Relaxed crystal structures

BaAg2In2 (I4/mmm), relaxed in PBE:
{"group": "I4/mmm", "cell": {"a": 5.171, "c": 10.558}, "sites": [["Ba", "2a", 0, 0, 0], ["Ag", "4d", 0, 0.5, 0.25], ["In", "4e", 0, 0, 0.3629]]}

BaMg2Ag2 (I4/mmm), relaxed in PBE:
{"group": "I4/mmm", "cell": {"a": 5.109, "c": 10.681}, "sites": [["Ba", "2a", 0, 0, 0], ["Ag", "4d", 0, 0.5, 0.25], ["Mg", "4e", 0, 0, 0.3554]]}

BaAg2Cd2 (I4/mmm), relaxed in PBE:
{"group": "I4/mmm", "cell": {"a": 5.135, "c": 10.531}, "sites": [["Ba", "2a", 0, 0, 0], ["Ag", "4d", 0, 0.5, 0.25], ["Cd", "4e", 0, 0, 0.3634]]}
